Relaxed structures from a DFT study of CH3NCH2 adsorbed on Co/Si-terminated CoSi(100)

They can include metastable forms and reference structures, such as a clean host or a free molecule. Learned potentials proposed many of the starting structures, and made any amorphous part.

A slab (C2Co48H5NSi48), relaxed in rev-vdW-DF2 with the first 48 atoms held:
104
Lattice="12.4992 0 0 -3.1248 9.3744 0 0 0 25" pbc="T T F"
Co 0 2.219 6
Co 6.25 2.219 6
Co 3.125 5.344 6
Co 9.374 5.344 6
Co 0 8.469 6
Co 6.25 8.469 6
Si 0.983 0 6.055
Si 7.232 0 6.055
Si 4.107 3.125 6.055
Si 10.357 3.125 6.055
Si 0.983 6.25 6.055
Si 7.232 6.25 6.055
Si 4.687 0.58 6.874
Si 10.937 0.58 6.874
Co 2.468 1.562 6.929
Co 8.718 1.562 6.929
Si 1.562 3.704 6.874
Si 7.812 3.704 6.874
Co -0.657 4.687 6.929
Co 5.593 4.687 6.929
Si -1.562 6.829 6.874
Si 4.687 6.829 6.874
Co 2.468 7.812 6.929
Co 8.718 7.812 6.929
Co 4.687 2.468 8.21
Co 10.937 2.468 8.21
Co 1.562 5.593 8.21
Co 7.812 5.593 8.21
Co -1.562 8.718 8.21
Co 4.687 8.718 8.21
Si 0.58 1.562 8.264
Si 6.829 1.562 8.264
Si 3.704 4.687 8.264
Si 9.954 4.687 8.264
Si 0.58 7.812 8.264
Si 6.829 7.812 8.264
Co 5.344 0 9.139
Co 11.594 0 9.139
Si 3.125 0.983 9.084
Si 9.374 0.983 9.084
Co 2.219 3.125 9.139
Co 8.469 3.125 9.139
Si 0 4.107 9.084
Si 6.25 4.107 9.084
Co -0.906 6.25 9.139
Co 5.344 6.25 9.139
Si 3.125 7.232 9.084
Si 9.374 7.232 9.084
Co 0.004 2.216 10.418
Co 6.267 2.213 10.416
Co 3.136 5.338 10.424
Co 9.387 5.344 10.429
Co 0.017 8.48 10.434
Co 6.262 8.464 10.424
Si 0.992 0.001 10.496
Si 4.104 3.119 10.494
Si 10.353 3.13 10.491
Si 0.984 6.249 10.489
Si 7.233 6.249 10.496
Si 4.111 9.37 10.493
Si 4.715 0.557 11.296
Si 10.933 0.571 11.295
Co 8.734 1.535 11.312
Si 1.571 3.701 11.311
Si 7.815 3.692 11.304
Co -0.644 4.671 11.31
Co 5.607 4.651 11.308
Si -1.555 6.828 11.309
Si 4.698 6.813 11.301
Co 2.491 7.774 11.314
Co 8.74 7.791 11.31
Co 2.482 1.555 11.376
Co 4.726 2.449 12.588
Co 10.974 2.501 12.609
Co 1.598 5.605 12.606
Co 7.856 5.612 12.611
Co -1.497 8.749 12.624
Co 4.74 8.73 12.608
Si 0.575 1.561 12.735
Si 6.858 1.545 12.847
Si 3.721 4.662 12.834
Si 9.98 4.678 12.844
Si 0.619 7.785 12.856
Si 6.866 7.793 12.858
Co 8.461 3.071 13.407
Co -0.921 6.209 13.427
Co 5.336 6.184 13.401
Co 2.243 9.305 13.4
Co 8.465 9.338 13.397
Si 9.475 0.945 13.474
Co 2.195 3.085 13.527
Si 0.067 4.092 13.479
Si 6.337 4.061 13.469
Si 3.233 7.173 13.471
Si 9.468 7.212 13.471
Si 3.268 0.884 13.557
N 2.512 1.784 15.032
H 4.075 3.198 15.337
H 0.93 0.42 15.383
C 2.992 3.051 15.362
C 1.451 1.24 15.896
H 0.726 2.027 16.153
H 2.457 3.558 16.171
H 1.916 0.848 16.814

A slab (C2Co48H5NSi48), relaxed in rev-vdW-DF2 with the first 48 atoms held:
104
Lattice="12.4992 0 0 -3.1248 9.3744 0 0 0 25" pbc="T T F"
Co 0 2.219 6
Co 6.25 2.219 6
Co 3.125 5.344 6
Co 9.374 5.344 6
Co 0 8.469 6
Co 6.25 8.469 6
Si 0.983 0 6.055
Si 7.232 0 6.055
Si 4.107 3.125 6.055
Si 10.357 3.125 6.055
Si 0.983 6.25 6.055
Si 7.232 6.25 6.055
Si 4.687 0.58 6.874
Si 10.937 0.58 6.874
Co 2.468 1.562 6.929
Co 8.718 1.562 6.929
Si 1.562 3.704 6.874
Si 7.812 3.704 6.874
Co -0.657 4.687 6.929
Co 5.593 4.687 6.929
Si -1.562 6.829 6.874
Si 4.687 6.829 6.874
Co 2.468 7.812 6.929
Co 8.718 7.812 6.929
Co 4.687 2.468 8.21
Co 10.937 2.468 8.21
Co 1.562 5.593 8.21
Co 7.812 5.593 8.21
Co -1.562 8.718 8.21
Co 4.687 8.718 8.21
Si 0.58 1.562 8.264
Si 6.829 1.562 8.264
Si 3.704 4.687 8.264
Si 9.954 4.687 8.264
Si 0.58 7.812 8.264
Si 6.829 7.812 8.264
Co 5.344 0 9.139
Co 11.594 0 9.139
Si 3.125 0.983 9.084
Si 9.374 0.983 9.084
Co 2.219 3.125 9.139
Co 8.469 3.125 9.139
Si 0 4.107 9.084
Si 6.25 4.107 9.084
Co -0.906 6.25 9.139
Co 5.344 6.25 9.139
Si 3.125 7.232 9.084
Si 9.374 7.232 9.084
Co 0.014 2.214 10.428
Co 6.258 2.213 10.414
Co 3.135 5.341 10.427
Co 9.384 5.337 10.424
Co 0.01 8.467 10.424
Co 6.265 8.48 10.426
Si 0.986 0.002 10.497
Si 4.108 3.125 10.501
Si 10.361 3.127 10.486
Si 0.982 6.249 10.495
Si 7.23 6.247 10.483
Si 4.113 9.369 10.488
Si 4.687 0.577 11.3
Si 10.952 0.567 11.307
Co 2.499 1.541 11.316
Co 8.735 1.559 11.347
Si 1.566 3.695 11.307
Si 7.811 3.684 11.327
Co -0.641 4.66 11.306
Co 5.597 4.665 11.309
Si -1.557 6.819 11.298
Si 4.69 6.819 11.301
Co 2.482 7.788 11.307
Co 8.729 7.782 11.304
Co 4.771 2.522 12.639
Co 10.974 2.48 12.606
Co 1.605 5.615 12.612
Co 7.822 5.577 12.583
Co -1.516 8.733 12.612
Co 4.743 8.728 12.607
Si 6.856 1.518 12.728
Si 0.613 1.546 12.842
Si 9.971 4.646 12.825
Si 3.728 4.686 12.864
Si 0.61 7.796 12.86
Si 6.873 7.784 12.856
Co 2.209 3.075 13.413
Co -0.928 6.193 13.397
Co 5.332 6.221 13.418
Co 2.213 9.336 13.4
Co 8.48 9.31 13.401
Si 9.5 0.904 13.507
Si 3.233 0.957 13.473
Si 0.086 4.075 13.475
Si 3.211 7.206 13.472
Si 9.459 7.166 13.456
Co 8.515 2.993 13.556
Si 6.28 4.12 13.576
N 7.228 3.356 15.032
H 8.625 4.94 15.31
H 5.885 1.76 15.398
C 8.491 3.856 15.351
C 6.677 2.317 15.918
H 7.471 1.619 16.224
H 9.006 3.34 16.168
H 6.246 2.808 16.805

A slab (C2Co48H5NSi48), relaxed in rev-vdW-DF2 with the first 48 atoms held:
104
Lattice="12.4992 0 0 -3.1248 9.3744 0 0 0 25" pbc="T T F"
Co 0 2.219 6
Co 6.25 2.219 6
Co 3.125 5.344 6
Co 9.374 5.344 6
Co 0 8.469 6
Co 6.25 8.469 6
Si 0.983 0 6.055
Si 7.232 0 6.055
Si 4.107 3.125 6.055
Si 10.357 3.125 6.055
Si 0.983 6.25 6.055
Si 7.232 6.25 6.055
Si 4.687 0.58 6.874
Si 10.937 0.58 6.874
Co 2.468 1.562 6.929
Co 8.718 1.562 6.929
Si 1.562 3.704 6.874
Si 7.812 3.704 6.874
Co -0.657 4.687 6.929
Co 5.593 4.687 6.929
Si -1.562 6.829 6.874
Si 4.687 6.829 6.874
Co 2.468 7.812 6.929
Co 8.718 7.812 6.929
Co 4.687 2.468 8.21
Co 10.937 2.468 8.21
Co 1.562 5.593 8.21
Co 7.812 5.593 8.21
Co -1.562 8.718 8.21
Co 4.687 8.718 8.21
Si 0.58 1.562 8.264
Si 6.829 1.562 8.264
Si 3.704 4.687 8.264
Si 9.954 4.687 8.264
Si 0.58 7.812 8.264
Si 6.829 7.812 8.264
Co 5.344 0 9.139
Co 11.594 0 9.139
Si 3.125 0.983 9.084
Si 9.374 0.983 9.084
Co 2.219 3.125 9.139
Co 8.469 3.125 9.139
Si 0 4.107 9.084
Si 6.25 4.107 9.084
Co -0.906 6.25 9.139
Co 5.344 6.25 9.139
Si 3.125 7.232 9.084
Si 9.374 7.232 9.084
Co 0.011 2.217 10.427
Co 6.26 2.211 10.426
Co 9.387 5.34 10.427
Co 3.138 5.354 10.43
Co 0.012 8.464 10.425
Co 6.267 8.464 10.423
Si 4.108 3.124 10.485
Si 10.357 3.123 10.494
Si 7.236 6.247 10.494
Si 0.985 6.253 10.497
Si -2.142 9.37 10.492
Si 4.111 9.373 10.484
Si 4.7 0.565 11.323
Si 10.944 0.568 11.305
Co 2.478 1.541 11.299
Co 8.738 1.532 11.306
Si 1.566 3.699 11.306
Si 7.817 3.689 11.303
Co -0.64 4.662 11.316
Co 5.609 4.656 11.308
Si -1.556 6.818 11.305
Si 4.708 6.819 11.299
Co 2.479 7.815 11.345
Co 8.741 7.785 11.315
Co 4.723 2.475 12.6
Co 10.978 2.488 12.612
Co 1.607 5.614 12.617
Co 7.857 5.605 12.61
Co -1.507 8.744 12.618
Co 4.742 8.735 12.597
Si 6.838 1.513 12.798
Si 0.604 1.554 12.839
Si 3.742 4.66 12.844
Si 9.976 4.66 12.846
Si 0.607 7.785 12.825
Si 6.866 7.793 12.846
Si 3.188 0.967 13.442
Co 2.21 3.08 13.416
Co 8.442 3.057 13.41
Co -0.917 6.199 13.411
Co 5.351 6.192 13.401
Co 8.466 9.322 13.409
Si 9.469 0.94 13.473
Si 0.093 4.073 13.484
Si 6.338 4.058 13.471
Si 3.25 7.162 13.456
Si 9.473 7.196 13.48
Co 2.221 9.255 13.575
N 5.41 0.01 15.512
H 6.923 1.402 15.647
H 1.521 7.496 16.035
H 0.321 8.8 15.994
C 6.208 0.765 16.176
C 1.353 8.553 16.286
H 6.186 0.783 17.273
H 1.481 8.707 17.368

A slab (C2Co48H5NSi48), relaxed in rev-vdW-DF2 with the first 48 atoms held:
104
Lattice="12.4992 0 0 -3.1248 9.3744 0 0 0 25" pbc="T T F"
Co 0 2.219 6
Co 6.25 2.219 6
Co 3.125 5.344 6
Co 9.374 5.344 6
Co 0 8.469 6
Co 6.25 8.469 6
Si 0.983 0 6.055
Si 7.232 0 6.055
Si 4.107 3.125 6.055
Si 10.357 3.125 6.055
Si 0.983 6.25 6.055
Si 7.232 6.25 6.055
Si 4.687 0.58 6.874
Si 10.937 0.58 6.874
Co 2.468 1.562 6.929
Co 8.718 1.562 6.929
Si 1.562 3.704 6.874
Si 7.812 3.704 6.874
Co -0.657 4.687 6.929
Co 5.593 4.687 6.929
Si -1.562 6.829 6.874
Si 4.687 6.829 6.874
Co 2.468 7.812 6.929
Co 8.718 7.812 6.929
Co 4.687 2.468 8.21
Co 10.937 2.468 8.21
Co 1.562 5.593 8.21
Co 7.812 5.593 8.21
Co -1.562 8.718 8.21
Co 4.687 8.718 8.21
Si 0.58 1.562 8.264
Si 6.829 1.562 8.264
Si 3.704 4.687 8.264
Si 9.954 4.687 8.264
Si 0.58 7.812 8.264
Si 6.829 7.812 8.264
Co 5.344 0 9.139
Co 11.594 0 9.139
Si 3.125 0.983 9.084
Si 9.374 0.983 9.084
Co 2.219 3.125 9.139
Co 8.469 3.125 9.139
Si 0 4.107 9.084
Si 6.25 4.107 9.084
Co -0.906 6.25 9.139
Co 5.344 6.25 9.139
Si 3.125 7.232 9.084
Si 9.374 7.232 9.084
Co 0.011 2.216 10.426
Co 6.264 2.22 10.435
Co 3.136 5.339 10.421
Co 9.387 5.339 10.421
Co 0.011 8.472 10.428
Co 6.26 8.459 10.428
Si 0.982 0.004 10.494
Si 4.117 3.121 10.496
Si 10.358 3.124 10.495
Si 7.23 6.249 10.488
Si 0.98 6.253 10.49
Si 4.11 9.367 10.489
Si 4.695 0.582 11.312
Si 10.944 0.567 11.302
Co 2.492 1.542 11.313
Co 8.738 1.522 11.308
Si 1.56 3.696 11.299
Si 7.829 3.687 11.291
Co -0.636 4.663 11.313
Si -1.561 6.822 11.3
Si 4.701 6.813 11.321
Co 2.478 7.797 11.297
Co 8.73 7.786 11.31
Co 5.612 4.671 11.356
Co 4.746 2.507 12.64
Co 10.984 2.485 12.607
Co 1.611 5.632 12.615
Co 7.831 5.598 12.587
Co -1.521 8.745 12.608
Co 4.723 8.72 12.615
Si 3.715 4.671 12.738
Si 0.611 1.549 12.849
Si 9.975 4.679 12.841
Si 0.6 7.811 12.838
Si 6.842 7.782 12.834
Si 6.873 1.527 12.858
Co 2.209 3.088 13.403
Co 8.485 3.064 13.381
Co -0.916 6.203 13.401
Co 2.205 9.332 13.428
Co 8.453 9.317 13.408
Si 9.472 0.937 13.471
Si 3.217 0.962 13.479
Si 0.1 4.078 13.478
Si 3.174 7.215 13.451
Si 9.467 7.194 13.463
Si 6.376 3.977 13.552
Co 5.303 6.185 13.583
N 5.951 5.004 15.073
H 3.846 4.824 15.347
C 4.695 5.515 15.379
H 8.015 5.181 15.495
C 7.053 5.434 15.958
H 7.013 6.521 16.126
H 4.676 6.239 16.202
H 6.954 4.904 16.918

A slab (C2Co48H5NSi48), relaxed in rev-vdW-DF2 with the first 48 atoms held:
104
Lattice="12.4992 0 0 -3.1248 9.3744 0 0 0 25" pbc="T T F"
Co 0 2.219 6
Co 6.25 2.219 6
Co 3.125 5.344 6
Co 9.374 5.344 6
Co 0 8.469 6
Co 6.25 8.469 6
Si 0.983 0 6.055
Si 7.232 0 6.055
Si 4.107 3.125 6.055
Si 10.357 3.125 6.055
Si 0.983 6.25 6.055
Si 7.232 6.25 6.055
Si 4.687 0.58 6.874
Si 10.937 0.58 6.874
Co 2.468 1.562 6.929
Co 8.718 1.562 6.929
Si 1.562 3.704 6.874
Si 7.812 3.704 6.874
Co -0.657 4.687 6.929
Co 5.593 4.687 6.929
Si -1.562 6.829 6.874
Si 4.687 6.829 6.874
Co 2.468 7.812 6.929
Co 8.718 7.812 6.929
Co 4.687 2.468 8.21
Co 10.937 2.468 8.21
Co 1.562 5.593 8.21
Co 7.812 5.593 8.21
Co -1.562 8.718 8.21
Co 4.687 8.718 8.21
Si 0.58 1.562 8.264
Si 6.829 1.562 8.264
Si 3.704 4.687 8.264
Si 9.954 4.687 8.264
Si 0.58 7.812 8.264
Si 6.829 7.812 8.264
Co 5.344 0 9.139
Co 11.594 0 9.139
Si 3.125 0.983 9.084
Si 9.374 0.983 9.084
Co 2.219 3.125 9.139
Co 8.469 3.125 9.139
Si 0 4.107 9.084
Si 6.25 4.107 9.084
Co -0.906 6.25 9.139
Co 5.344 6.25 9.139
Si 3.125 7.232 9.084
Si 9.374 7.232 9.084
Co 0.013 2.23 10.43
Co 6.262 2.215 10.427
Co 3.142 5.339 10.423
Co 9.387 5.339 10.425
Co 0.011 8.46 10.426
Co 6.26 8.467 10.427
Si 0.983 -0.001 10.485
Si 4.111 3.122 10.494
Si 10.36 3.128 10.497
Si 0.987 6.248 10.484
Si 7.232 6.245 10.492
Si 4.108 9.373 10.494
Si 4.692 0.564 11.303
Si 10.94 0.575 11.306
Co 2.484 1.532 11.308
Co 8.734 1.537 11.316
Si 1.582 3.694 11.299
Si 7.818 3.694 11.305
Co -0.646 4.69 11.345
Co 5.616 4.66 11.315
Si -1.549 6.814 11.322
Si 4.695 6.818 11.305
Co 2.488 7.782 11.306
Co 8.727 7.791 11.298
Co 4.732 2.481 12.61
Co 10.981 2.489 12.617
Co 1.617 5.61 12.597
Co 7.867 5.619 12.617
Co -1.527 8.725 12.6
Co 4.728 8.737 12.612
Si 0.617 1.535 12.844
Si 6.851 1.535 12.846
Si 3.741 4.668 12.846
Si 9.981 4.66 12.824
Si 0.588 7.763 12.798
Si 6.853 7.803 12.839
Co 2.226 3.067 13.401
Co 8.458 3.074 13.411
Co 5.341 6.197 13.409
Si 9.437 7.217 13.44
Co 2.193 9.306 13.41
Co 8.459 9.33 13.415
Si 3.213 0.932 13.472
Si 9.468 0.948 13.484
Si 0.124 4.037 13.456
Si 6.348 4.071 13.48
Si 3.22 7.189 13.473
Co -0.905 6.13 13.575
N -0.841 6.256 15.513
H 0.719 7.594 15.651
H 10.82 4.396 16.027
H 9.674 5.747 15.995
C -0.018 6.983 16.178
C -1.804 5.458 16.284
H -0.044 7.003 17.275
H -1.669 5.603 17.367
